Relaxed structures from a DFT study of interstitial Al inside the layer in free-standing monolayer 2H-WSe2

They can include metastable forms and reference structures, such as a clean host or a free molecule. Learned potentials proposed many of the starting structures, and made any amorphous part.

A slab (AlSe72W36, charge -1), relaxed in HSE06:
109
Lattice="19.7233 0 0 -9.8616 17.0809 0 0 0 19" pbc="T T F"
Se -1.651 4.993 7.738
Se -7.975 15.982 7.689
Se 4.707 15.999 7.739
Se 3.317 1.896 7.845
Se 6.596 1.893 7.838
Se 9.866 1.89 7.838
Se 13.159 1.876 7.846
Se 4.937 4.746 7.846
Se 8.225 4.736 7.838
Se 11.513 4.729 7.845
Se 14.807 4.733 7.846
Se 1.648 4.814 7.836
Se 3.295 7.605 7.832
Se 6.578 7.578 7.838
Se 9.863 7.572 7.838
Se 13.149 7.576 7.838
Se -3.306 7.654 7.834
Se 0.014 7.674 7.827
Se -4.922 10.429 7.828
Se 1.627 10.439 7.828
Se 4.914 10.41 7.832
Se 8.211 10.414 7.845
Se 11.511 10.404 7.838
Se -1.649 10.454 7.829
Se -6.52 13.213 7.827
Se 3.216 13.217 7.827
Se 6.51 13.231 7.836
Se 9.869 13.24 7.845
Se -3.274 13.268 7.832
Se -0.024 13.268 7.829
Se -4.852 16.105 7.828
Se -1.64 16.114 7.828
Se 1.573 16.102 7.834
Se 16.516 1.842 7.904
Se 0.006 2.086 7.855
Se 8.051 16.018 7.855
W 18.322 0.802 9.5
W 4.954 2.839 9.501
W 8.233 2.843 9.501
W 11.513 2.825 9.501
W 14.802 2.832 9.501
W 1.736 2.933 9.5
W -1.601 3.302 9.5
W 3.291 5.728 9.501
W 6.585 5.687 9.501
W 9.866 5.68 9.501
W 13.162 5.682 9.501
W -3.293 5.776 9.501
W -0.015 5.812 9.501
W 4.932 8.53 9.501
W 8.22 8.518 9.501
W 11.507 8.513 9.501
W -1.644 8.582 9.501
W 1.656 8.57 9.501
W 14.78 8.556 9.501
W -6.549 11.342 9.5
W 3.26 11.348 9.501
W 6.539 11.35 9.501
W -3.285 11.379 9.5
W -0.013 11.385 9.501
W 9.871 11.352 9.501
W -8.144 14.106 9.5
W 8.183 14.095 9.501
W -4.9 14.205 9.5
W -1.644 14.221 9.5
W 1.6 14.199 9.501
W 4.815 14.173 9.501
Al -9.209 16.66 9.5
W 6.197 16.803 9.5
W 3.207 17.03 9.501
W -6.44 17.065 9.5
W -3.245 17.066 9.5
W -0.028 17.068 9.501
Se 16.516 1.843 11.098
Se 0.006 2.086 11.146
Se 8.05 16.019 11.146
Se 3.317 1.896 11.155
Se 6.596 1.893 11.163
Se 9.866 1.89 11.164
Se 13.159 1.876 11.155
Se 4.937 4.746 11.156
Se 8.225 4.736 11.164
Se 11.513 4.729 11.157
Se 14.807 4.733 11.155
Se 1.648 4.814 11.165
Se 3.294 7.605 11.169
Se 6.578 7.578 11.164
Se 9.863 7.573 11.164
Se 13.149 7.576 11.164
Se -3.306 7.654 11.168
Se 0.014 7.674 11.174
Se -4.922 10.429 11.173
Se 1.627 10.439 11.174
Se 4.914 10.41 11.169
Se 8.211 10.414 11.157
Se 11.512 10.405 11.163
Se -1.649 10.454 11.173
Se -6.52 13.213 11.174
Se 3.216 13.217 11.174
Se 6.51 13.231 11.165
Se 9.87 13.241 11.156
Se -3.275 13.268 11.168
Se -0.024 13.268 11.173
Se -4.852 16.105 11.173
Se -1.64 16.114 11.173
Se 1.573 16.102 11.168
Se -1.651 4.993 11.263
Se -7.976 15.982 11.311
Se 4.707 16 11.263

A slab (AlSe72W36, charge -2, net moment 1 μB), relaxed in HSE06:
109
Lattice="19.7233 0 0 -9.8616 17.0809 0 0 0 19" pbc="T T F"
Se 0 2.106 7.704
Se -6.4 13.19 7.69
Se 6.399 13.19 7.69
Se 3.28 1.926 7.845
Se 6.57 1.899 7.84
Se 9.861 1.901 7.839
Se 13.153 1.899 7.84
Se 16.442 1.926 7.845
Se 8.22 4.744 7.839
Se 11.503 4.744 7.839
Se -1.66 4.805 7.842
Se 1.66 4.805 7.842
Se 4.936 4.752 7.836
Se 14.787 4.752 7.836
Se -3.277 7.602 7.821
Se 0 7.611 7.829
Se 3.277 7.602 7.821
Se 6.57 7.582 7.833
Se 9.861 7.598 7.841
Se 13.153 7.582 7.833
Se -4.887 10.396 7.84
Se -1.629 10.43 7.828
Se 1.628 10.43 7.828
Se 4.887 10.396 7.84
Se -3.23 13.265 7.834
Se 0 13.278 7.83
Se 3.229 13.265 7.834
Se -1.637 16.134 7.837
Se 1.636 16.134 7.837
Se 8.185 10.432 7.854
Se 11.538 10.433 7.854
Se 9.861 13.242 7.886
Se -8.179 16.149 7.894
Se -4.913 16.107 7.852
Se 4.912 16.107 7.851
Se 8.179 16.15 7.894
W 3.33 0.03 9.501
W 6.589 0 9.499
W 9.861 0.003 9.498
W 13.134 0 9.499
W 16.392 0.03 9.501
W 0 0.447 9.501
W 8.215 2.846 9.498
W 11.508 2.846 9.498
W -1.61 2.916 9.499
W 1.61 2.916 9.499
W 4.93 2.862 9.499
W 14.793 2.861 9.499
W -3.305 5.736 9.498
W 0 5.738 9.498
W 3.305 5.737 9.498
W 6.576 5.696 9.498
W 9.861 5.7 9.498
W 13.147 5.696 9.498
W -1.641 8.544 9.498
W 1.64 8.544 9.498
W 4.912 8.503 9.498
W 8.199 8.522 9.499
W 11.523 8.522 9.499
W 14.811 8.504 9.498
W 9.861 11.346 9.501
W -6.486 11.406 9.499
W -3.251 11.369 9.498
W 0 11.384 9.498
W 3.25 11.369 9.498
W 6.487 11.407 9.499
W -7.833 14.001 9.501
W 7.832 14.001 9.502
W -4.89 14.151 9.499
W -1.618 14.231 9.498
W 1.617 14.231 9.498
W 4.889 14.151 9.499
Al 9.861 15.181 9.504
Se 8.185 10.431 11.145
Se 11.538 10.432 11.145
Se 9.861 13.241 11.117
Se -4.911 16.107 11.148
Se 4.911 16.107 11.148
Se -8.178 16.15 11.11
Se 8.178 16.151 11.11
Se 3.281 1.928 11.154
Se 6.571 1.899 11.157
Se 9.861 1.901 11.156
Se 13.152 1.899 11.157
Se 16.442 1.927 11.154
Se 8.22 4.744 11.157
Se 11.503 4.744 11.157
Se -1.66 4.806 11.155
Se 1.66 4.806 11.155
Se 4.936 4.753 11.16
Se 14.787 4.753 11.16
Se -3.277 7.602 11.174
Se 0 7.611 11.166
Se 3.276 7.603 11.175
Se 6.569 7.582 11.164
Se 9.861 7.597 11.156
Se 13.154 7.582 11.164
Se -4.886 10.395 11.157
Se -1.629 10.43 11.167
Se 1.628 10.43 11.167
Se 4.886 10.395 11.157
Se -3.229 13.264 11.162
Se 0 13.277 11.166
Se 3.228 13.264 11.162
Se -1.636 16.134 11.16
Se 1.636 16.134 11.16
Se 0 2.108 11.296
Se -6.398 13.189 11.31
Se 6.397 13.189 11.31

A slab (AlSe72W36, charge +2, net moment 1 μB), relaxed in rev-vdW-DF2:
109
Lattice="19.8263 0 0 -9.9132 17.1701 0 0 0 19" pbc="T T F"
Se -1.68 5.078 7.689
Se -8.068 16.043 7.746
Se 4.818 16.121 7.726
Se 3.221 1.866 7.848
Se 6.581 1.903 7.82
Se 9.909 1.902 7.811
Se 13.24 1.896 7.825
Se -0.034 2.215 7.752
Se 8.252 4.745 7.819
Se 11.568 4.746 7.82
Se 4.941 4.75 7.816
Se 14.883 4.776 7.82
Se 1.647 4.902 7.808
Se 6.607 7.598 7.81
Se 9.911 7.586 7.81
Se 13.216 7.605 7.811
Se -3.326 7.722 7.809
Se 3.318 7.659 7.814
Se 0.019 7.752 7.803
Se 8.255 10.427 7.816
Se 11.579 10.421 7.813
Se -4.938 10.475 7.799
Se -1.646 10.533 7.807
Se 1.656 10.524 7.804
Se 4.958 10.469 7.809
Se -6.539 13.238 7.788
Se 9.93 13.224 7.799
Se -3.284 13.342 7.815
Se 3.282 13.319 7.814
Se 6.591 13.295 7.807
Se -0.001 13.363 7.807
Se -4.898 16.168 7.79
Se -1.656 16.216 7.816
Se 1.617 16.21 7.816
Se 8.183 16.155 7.822
Se 16.623 1.891 7.895
W 9.896 0.003 9.5
W 18.539 0.945 9.5
W 4.914 2.844 9.5
W 8.252 2.839 9.5
W 11.569 2.838 9.5
W 14.891 2.871 9.5
W 1.617 3.023 9.5
W -1.602 3.424 9.5
W 6.593 5.7 9.5
W 9.91 5.693 9.5
W 13.226 5.709 9.5
W -3.316 5.834 9.5
W 3.313 5.755 9.5
W -0.017 5.873 9.5
W 8.259 8.529 9.5
W 11.563 8.53 9.5
W -1.652 8.65 9.5
W 1.673 8.644 9.5
W 4.972 8.575 9.5
W 14.851 8.602 9.5
W -3.303 11.442 9.5
W 3.307 11.428 9.5
W 6.603 11.4 9.5
W 9.921 11.355 9.5
W 13.251 11.372 9.5
W 0.006 11.469 9.5
W 11.649 14.075 9.499
W 8.267 14.156 9.5
W -4.942 14.272 9.5
W -1.644 14.307 9.5
W 1.641 14.299 9.5
W 4.923 14.268 9.5
Al 10.17 16.16 9.499
W 6.338 16.941 9.5
W -6.499 17.092 9.5
W 3.283 17.136 9.5
W -3.315 17.158 9.5
Se 16.623 1.891 11.105
Se 3.221 1.866 11.151
Se 6.581 1.903 11.18
Se 9.909 1.902 11.189
Se 13.24 1.896 11.175
Se -0.034 2.215 11.247
Se 4.941 4.75 11.184
Se 8.252 4.745 11.181
Se 11.568 4.746 11.18
Se 14.883 4.776 11.18
Se 1.647 4.902 11.192
Se 6.607 7.598 11.19
Se 9.91 7.586 11.19
Se 13.216 7.606 11.189
Se -3.326 7.722 11.191
Se 3.318 7.659 11.186
Se 0.019 7.752 11.196
Se 8.255 10.427 11.183
Se 11.579 10.421 11.186
Se -4.939 10.475 11.201
Se -1.646 10.533 11.193
Se 1.656 10.525 11.195
Se 4.959 10.469 11.19
Se -6.539 13.238 11.211
Se 9.93 13.224 11.2
Se -3.285 13.342 11.185
Se 3.282 13.319 11.186
Se 6.591 13.295 11.192
Se -0.001 13.363 11.193
Se -4.899 16.169 11.209
Se -1.657 16.216 11.184
Se 1.617 16.209 11.183
Se 8.184 16.155 11.178
Se -1.68 5.078 11.311
Se -8.068 16.043 11.252
Se 4.819 16.121 11.273

A slab (AlSe72W36, charge +1, net moment 2 μB), relaxed in rev-vdW-DF2:
109
Lattice="19.8263 0 0 -9.9132 17.1701 0 0 0 19" pbc="T T F"
Se -1.665 5.047 7.697
Se 4.783 16.11 7.72
Se 3.271 1.897 7.845
Se 6.603 1.904 7.818
Se 9.912 1.902 7.814
Se 13.232 1.893 7.824
Se -0.001 2.148 7.802
Se 4.955 4.764 7.818
Se 8.26 4.752 7.817
Se 11.572 4.75 7.822
Se 14.885 4.771 7.821
Se 1.658 4.89 7.796
Se 6.612 7.607 7.813
Se 9.915 7.596 7.813
Se 13.219 7.609 7.812
Se -3.322 7.708 7.811
Se 0.02 7.734 7.808
Se 3.32 7.658 7.813
Se 8.256 10.44 7.818
Se 11.579 10.435 7.816
Se -4.94 10.477 7.802
Se -1.648 10.523 7.808
Se 1.65 10.513 7.805
Se 4.953 10.469 7.809
Se 9.929 13.248 7.803
Se -6.542 13.257 7.789
Se -3.288 13.342 7.816
Se 3.266 13.308 7.812
Se 6.574 13.293 7.809
Se -0.009 13.354 7.808
Se -8.074 16.084 7.751
Se 8.128 16.134 7.818
Se -4.893 16.181 7.796
Se -1.653 16.21 7.811
Se 1.602 16.202 7.815
Se 16.61 1.885 7.89
W 18.481 0.891 9.5
W 8.261 2.848 9.5
W 11.57 2.84 9.5
W 4.95 2.857 9.5
W 14.881 2.866 9.5
W 1.679 3.033 9.5
W -1.602 3.384 9.5
W 6.607 5.709 9.5
W 9.914 5.7 9.5
W 13.23 5.711 9.5
W -3.308 5.818 9.5
W 3.314 5.761 9.5
W -0.005 5.852 9.5
W 8.263 8.542 9.5
W 11.568 8.539 9.5
W -1.651 8.639 9.5
W 1.674 8.633 9.5
W 4.971 8.578 9.5
W 14.856 8.6 9.5
W -3.301 11.44 9.5
W 3.298 11.421 9.5
W 6.595 11.402 9.5
W 9.92 11.372 9.5
W 13.25 11.387 9.5
W 0.001 11.46 9.5
W 11.651 14.103 9.499
W 8.247 14.156 9.5
W -4.94 14.278 9.499
W -1.647 14.306 9.5
W 1.63 14.292 9.5
W 4.899 14.261 9.5
Al 10.169 16.193 9.498
W 6.282 16.933 9.5
W -6.492 17.118 9.499
W 3.259 17.131 9.5
W -3.293 17.158 9.5
W -0.022 17.168 9.5
Se 16.61 1.885 11.11
Se 3.271 1.897 11.154
Se 6.603 1.904 11.182
Se 9.912 1.902 11.186
Se 13.232 1.893 11.176
Se -0.001 2.148 11.198
Se 4.955 4.764 11.181
Se 8.26 4.752 11.182
Se 11.572 4.75 11.178
Se 14.885 4.771 11.179
Se 1.658 4.89 11.204
Se 6.612 7.606 11.187
Se 9.915 7.596 11.187
Se 13.219 7.609 11.187
Se -3.322 7.708 11.189
Se 0.02 7.734 11.192
Se 3.32 7.658 11.187
Se 8.256 10.44 11.181
Se 11.579 10.435 11.183
Se -4.94 10.478 11.197
Se -1.648 10.523 11.192
Se 1.65 10.513 11.194
Se 4.953 10.469 11.19
Se 9.929 13.248 11.196
Se -6.543 13.257 11.21
Se -3.288 13.342 11.183
Se 3.266 13.308 11.187
Se 6.574 13.293 11.191
Se -0.009 13.354 11.191
Se -8.074 16.084 11.246
Se 8.128 16.133 11.182
Se -4.893 16.181 11.203
Se -1.654 16.21 11.188
Se 1.602 16.202 11.185
Se -1.665 5.047 11.303
Se 4.783 16.11 11.28

A slab (AlSe72W36, net moment 1 μB), relaxed in rev-vdW-DF2:
109
Lattice="19.8263 0 0 -9.9132 17.1701 0 0 0 19" pbc="T T F"
Se -1.666 5.056 7.705
Se -8.041 16.053 7.708
Se 4.778 16.107 7.72
Se 3.271 1.881 7.838
Se 6.601 1.904 7.82
Se 9.913 1.903 7.815
Se 13.236 1.895 7.825
Se -0.013 2.16 7.799
Se 4.947 4.761 7.821
Se 8.258 4.754 7.818
Se 11.572 4.752 7.824
Se 14.888 4.771 7.823
Se 1.647 4.876 7.816
Se 6.61 7.609 7.816
Se 9.914 7.6 7.815
Se 13.221 7.611 7.814
Se -3.318 7.712 7.811
Se 0.022 7.743 7.803
Se 3.317 7.657 7.812
Se 11.58 10.439 7.816
Se -4.936 10.479 7.803
Se -1.645 10.527 7.807
Se 1.652 10.515 7.807
Se 4.956 10.474 7.811
Se 8.259 10.451 7.82
Se -6.538 13.256 7.795
Se -3.281 13.341 7.812
Se 3.263 13.308 7.809
Se 6.579 13.309 7.818
Se 9.936 13.266 7.808
Se -0.007 13.356 7.808
Se 8.137 16.132 7.819
Se -4.89 16.177 7.802
Se -1.652 16.21 7.811
Se 1.602 16.203 7.816
Se 16.615 1.88 7.891
W 18.472 0.874 9.5
W 4.941 2.849 9.5
W 8.261 2.85 9.5
W 11.572 2.841 9.5
W 14.887 2.863 9.5
W 1.682 2.985 9.5
W -1.599 3.375 9.5
W 6.604 5.707 9.5
W 9.913 5.702 9.5
W 13.231 5.712 9.5
W -3.309 5.826 9.5
W 3.31 5.765 9.5
W -0.022 5.876 9.5
W 8.263 8.548 9.5
W 11.569 8.543 9.5
W -4.967 8.603 9.5
W -1.645 8.646 9.5
W 1.673 8.635 9.5
W 4.966 8.581 9.5
W -6.573 11.384 9.499
W -3.296 11.443 9.5
W 3.299 11.425 9.5
W 6.597 11.41 9.5
W 9.926 11.384 9.5
W 0.002 11.463 9.5
W 11.657 14.118 9.5
W 8.268 14.177 9.5
W -4.927 14.27 9.499
W -1.645 14.305 9.5
W 1.632 14.291 9.5
W 4.883 14.264 9.5
Al 10.289 16.335 9.5
W 6.281 16.92 9.5
W -6.493 17.118 9.5
W 3.256 17.131 9.5
W -3.287 17.156 9.5
W -0.022 17.168 9.5
Se 16.615 1.88 11.109
Se 3.271 1.881 11.161
Se 6.601 1.903 11.179
Se 9.913 1.903 11.184
Se 13.236 1.895 11.175
Se -0.013 2.16 11.201
Se 4.947 4.76 11.178
Se 8.258 4.754 11.181
Se 11.572 4.752 11.176
Se 14.888 4.771 11.177
Se 1.647 4.876 11.184
Se 6.61 7.609 11.183
Se 9.914 7.6 11.185
Se 13.221 7.611 11.185
Se -3.318 7.713 11.188
Se 0.022 7.743 11.197
Se 3.317 7.657 11.187
Se 11.58 10.44 11.183
Se -4.936 10.48 11.196
Se -1.645 10.527 11.192
Se 1.652 10.515 11.193
Se 4.956 10.474 11.188
Se 8.259 10.451 11.179
Se -6.538 13.256 11.204
Se -3.281 13.341 11.187
Se 3.263 13.307 11.191
Se 6.58 13.308 11.182
Se 9.936 13.266 11.191
Se -0.008 13.356 11.191
Se 8.137 16.132 11.181
Se -4.89 16.177 11.197
Se -1.652 16.21 11.188
Se 1.602 16.203 11.184
Se -1.666 5.056 11.295
Se -8.041 16.053 11.291
Se 4.778 16.107 11.28

A slab (AlSe72W36, charge -1), relaxed in r2SCAN+rVV10:
109
Lattice="19.7951 0 0 -9.8975 17.143 0 0 0 19" pbc="T T F"
Se -1.651 5.008 7.731
Se -8.002 16.049 7.684
Se 4.736 16.07 7.732
Se 3.331 1.909 7.843
Se 6.625 1.908 7.835
Se 9.908 1.905 7.834
Se 13.212 1.891 7.842
Se 0.011 2.095 7.843
Se 1.66 4.836 7.832
Se 4.961 4.769 7.843
Se 8.26 4.762 7.835
Se 11.561 4.755 7.842
Se 14.867 4.756 7.841
Se 3.313 7.638 7.83
Se 6.609 7.614 7.836
Se 9.905 7.61 7.835
Se 13.202 7.611 7.834
Se -3.31 7.684 7.831
Se 0.021 7.704 7.825
Se -4.933 10.473 7.825
Se -1.647 10.497 7.826
Se 1.64 10.482 7.825
Se 4.94 10.456 7.83
Se 8.248 10.463 7.843
Se 11.558 10.453 7.835
Se -6.537 13.269 7.824
Se -3.278 13.322 7.829
Se -0.016 13.322 7.826
Se 3.237 13.274 7.825
Se 6.539 13.288 7.832
Se 9.91 13.305 7.843
Se 8.088 16.087 7.844
Se -4.861 16.171 7.824
Se -1.638 16.18 7.825
Se 1.588 16.169 7.831
Se 16.575 1.859 7.896
W 18.397 0.808 9.5
W 11.561 2.843 9.501
W 14.862 2.849 9.5
W 1.741 2.95 9.501
W 4.975 2.855 9.501
W 8.268 2.86 9.501
W -1.598 3.315 9.5
W 6.614 5.715 9.502
W 9.908 5.709 9.501
W 13.216 5.711 9.5
W -3.295 5.796 9.5
W -0.01 5.832 9.501
W 3.309 5.753 9.502
W -4.954 8.592 9.501
W -1.643 8.617 9.501
W 1.669 8.606 9.501
W 4.956 8.568 9.502
W 8.256 8.559 9.502
W 11.555 8.554 9.501
W -6.567 11.391 9.501
W -3.289 11.426 9.501
W -0.005 11.432 9.501
W 3.28 11.396 9.501
W 6.57 11.402 9.502
W 9.913 11.408 9.501
W -8.165 14.172 9.501
W 4.842 14.236 9.501
W 8.214 14.161 9.501
W -4.908 14.264 9.501
W -1.642 14.28 9.501
W 1.614 14.258 9.501
Al -9.218 16.751 9.5
W 6.228 16.871 9.5
W -6.458 17.13 9.5
W -3.25 17.136 9.501
W -0.02 17.138 9.501
W 3.231 17.1 9.501
Se 16.576 1.859 11.103
Se 3.331 1.908 11.159
Se 6.625 1.908 11.167
Se 9.908 1.905 11.168
Se 13.213 1.891 11.159
Se 0.011 2.094 11.157
Se 1.659 4.836 11.171
Se 4.961 4.769 11.16
Se 8.261 4.761 11.167
Se 11.562 4.755 11.16
Se 14.867 4.756 11.159
Se 3.313 7.638 11.173
Se 6.609 7.614 11.167
Se 9.905 7.609 11.167
Se 13.203 7.611 11.167
Se -3.311 7.684 11.17
Se 0.021 7.703 11.177
Se -4.933 10.473 11.176
Se -1.647 10.497 11.176
Se 1.64 10.482 11.177
Se 4.94 10.456 11.173
Se 8.248 10.463 11.16
Se 11.559 10.453 11.167
Se -6.537 13.269 11.177
Se -3.278 13.322 11.172
Se -0.016 13.323 11.176
Se 3.237 13.274 11.177
Se 6.539 13.289 11.171
Se 9.911 13.305 11.159
Se 8.09 16.088 11.157
Se -4.862 16.171 11.177
Se -1.638 16.18 11.177
Se 1.589 16.169 11.171
Se -1.651 5.007 11.269
Se -8.003 16.05 11.316
Se 4.736 16.07 11.269

A slab (AlSe72W36, charge -1), relaxed in rev-vdW-DF2:
109
Lattice="19.8263 0 0 -9.9132 17.1701 0 0 0 19" pbc="T T F"
Se -1.657 5.015 7.712
Se -8.009 16.068 7.665
Se 4.74 16.093 7.713
Se 3.329 1.906 7.828
Se 6.629 1.907 7.817
Se 9.919 1.904 7.817
Se 13.229 1.89 7.825
Se 0.01 2.095 7.828
Se 1.656 4.845 7.812
Se 4.963 4.773 7.825
Se 8.268 4.766 7.818
Se 11.575 4.759 7.825
Se 14.888 4.762 7.825
Se 3.315 7.648 7.812
Se 6.615 7.623 7.818
Se 9.917 7.619 7.818
Se 13.22 7.62 7.817
Se -3.318 7.695 7.813
Se 0.018 7.715 7.807
Se -4.943 10.485 7.808
Se -1.652 10.511 7.808
Se 1.64 10.497 7.807
Se 4.945 10.471 7.812
Se 8.258 10.478 7.825
Se 11.574 10.467 7.818
Se -6.545 13.284 7.804
Se -3.284 13.339 7.812
Se -0.019 13.341 7.808
Se 3.239 13.292 7.806
Se 6.545 13.308 7.813
Se 9.925 13.324 7.827
Se 8.097 16.109 7.826
Se -4.871 16.19 7.805
Se -1.645 16.203 7.808
Se 1.587 16.191 7.813
Se 16.601 1.86 7.887
W 18.43 0.805 9.5
W 11.575 2.844 9.5
W 4.978 2.856 9.5
W 8.276 2.861 9.5
W 14.881 2.852 9.5
W 1.738 2.958 9.5
W -1.604 3.322 9.5
W 6.619 5.721 9.5
W 9.919 5.715 9.5
W 13.234 5.717 9.5
W -3.303 5.805 9.5
W -0.013 5.842 9.5
W 3.308 5.76 9.5
W -4.964 8.602 9.5
W -1.648 8.628 9.5
W 1.668 8.617 9.5
W 4.96 8.58 9.5
W 8.265 8.57 9.5
W 11.57 8.564 9.5
W -6.58 11.405 9.5
W -3.297 11.441 9.5
W -0.007 11.448 9.5
W 3.282 11.412 9.5
W 6.578 11.418 9.5
W 9.926 11.421 9.5
W -8.172 14.186 9.5
W 8.222 14.182 9.5
W -4.919 14.281 9.5
W -1.647 14.299 9.5
W 1.614 14.279 9.5
W 4.845 14.255 9.5
Al -9.255 16.727 9.5
W 6.231 16.896 9.5
W -6.469 17.148 9.5
W 3.231 17.123 9.5
W -3.26 17.159 9.5
W -0.023 17.162 9.5
Se 16.601 1.86 11.113
Se 3.329 1.906 11.172
Se 6.629 1.907 11.182
Se 9.919 1.904 11.183
Se 13.229 1.89 11.175
Se 0.01 2.095 11.171
Se 1.656 4.845 11.188
Se 4.963 4.773 11.175
Se 8.269 4.766 11.182
Se 11.576 4.759 11.175
Se 14.888 4.762 11.175
Se 3.315 7.648 11.188
Se 6.615 7.623 11.182
Se 9.917 7.619 11.182
Se 13.22 7.62 11.183
Se -3.318 7.695 11.187
Se 0.018 7.715 11.193
Se -4.943 10.485 11.192
Se -1.652 10.511 11.192
Se 1.64 10.497 11.193
Se 4.945 10.471 11.188
Se 8.258 10.478 11.175
Se 11.574 10.467 11.182
Se -6.545 13.284 11.196
Se -3.284 13.339 11.188
Se -0.019 13.341 11.192
Se 3.238 13.292 11.193
Se 6.545 13.309 11.187
Se 9.925 13.324 11.173
Se 8.097 16.109 11.174
Se -4.871 16.19 11.194
Se -1.645 16.203 11.192
Se 1.587 16.191 11.187
Se -1.657 5.015 11.287
Se -8.009 16.068 11.335
Se 4.74 16.093 11.287

A slab (AlSe72W36, charge -2, net moment 1 μB), relaxed in r2SCAN+rVV10:
109
Lattice="19.7951 0 0 -9.8975 17.143 0 0 0 19" pbc="T T F"
Se -1.63 5.036 7.719
Se -8.034 16.077 7.721
Se 4.735 16.05 7.724
Se 3.316 1.915 7.846
Se 6.616 1.906 7.835
Se 9.908 1.9 7.835
Se 13.221 1.87 7.847
Se 11.58 4.742 7.842
Se 4.963 4.769 7.842
Se 8.267 4.755 7.837
Se 14.894 4.764 7.847
Se 1.665 4.859 7.825
Se 3.319 7.646 7.829
Se 6.613 7.608 7.835
Se 9.913 7.597 7.836
Se 13.211 7.607 7.834
Se -3.304 7.702 7.829
Se 0.025 7.724 7.827
Se 11.564 10.445 7.835
Se -4.932 10.479 7.824
Se -1.648 10.512 7.823
Se 1.642 10.492 7.824
Se 4.945 10.457 7.829
Se 8.254 10.45 7.839
Se -6.539 13.266 7.815
Se -3.286 13.33 7.829
Se -0.023 13.327 7.823
Se 3.233 13.274 7.827
Se 6.547 13.281 7.834
Se 9.912 13.284 7.837
Se 8.069 16.092 7.843
Se -4.885 16.173 7.825
Se -1.653 16.182 7.825
Se 1.579 16.164 7.829
Se 16.592 1.866 7.899
Se 0.017 2.104 7.862
W 18.384 0.84 9.5
W 11.565 2.832 9.5
W 4.969 2.856 9.5
W 8.264 2.853 9.5
W 14.865 2.851 9.5
W 1.742 2.983 9.5
W -1.585 3.361 9.5
W 6.617 5.712 9.5
W 9.922 5.696 9.5
W 13.229 5.71 9.5
W -3.248 5.824 9.5
W 3.314 5.764 9.5
W 0 5.852 9.5
W 8.262 8.55 9.5
W 11.562 8.548 9.5
W -4.952 8.602 9.5
W -1.645 8.64 9.5
W 1.677 8.62 9.5
W 4.963 8.571 9.5
W -6.566 11.393 9.5
W -3.291 11.436 9.5
W -0.006 11.441 9.5
W 3.283 11.398 9.5
W 6.581 11.391 9.5
W 9.915 11.392 9.5
W -8.158 14.149 9.5
W 4.846 14.229 9.5
W 8.22 14.16 9.5
W -4.924 14.263 9.5
W -1.65 14.283 9.5
W 1.602 14.26 9.5
Al -9.472 16.442 9.501
W 6.207 16.871 9.5
W -6.476 17.14 9.5
W -3.27 17.132 9.5
W -0.031 17.135 9.5
W 3.237 17.054 9.5
Se 16.592 1.866 11.1
Se 0.017 2.104 11.138
Se 3.316 1.915 11.154
Se 6.616 1.906 11.165
Se 9.908 1.9 11.165
Se 13.221 1.87 11.153
Se 11.58 4.742 11.158
Se 4.963 4.769 11.158
Se 8.267 4.755 11.163
Se 14.894 4.764 11.153
Se 1.665 4.859 11.175
Se 3.319 7.646 11.172
Se 6.613 7.608 11.165
Se 9.913 7.597 11.164
Se 13.211 7.607 11.166
Se -3.304 7.702 11.171
Se 0.025 7.724 11.173
Se 11.564 10.445 11.166
Se -4.932 10.479 11.176
Se -1.648 10.512 11.178
Se 1.642 10.492 11.176
Se 4.945 10.457 11.171
Se 8.254 10.45 11.161
Se -6.539 13.266 11.185
Se -3.286 13.329 11.171
Se -0.023 13.327 11.177
Se 3.233 13.274 11.173
Se 6.547 13.281 11.166
Se 9.912 13.284 11.164
Se 8.069 16.092 11.157
Se -4.885 16.173 11.175
Se -1.653 16.182 11.175
Se 1.579 16.164 11.171
Se -1.63 5.036 11.281
Se -8.033 16.077 11.28
Se 4.735 16.05 11.276
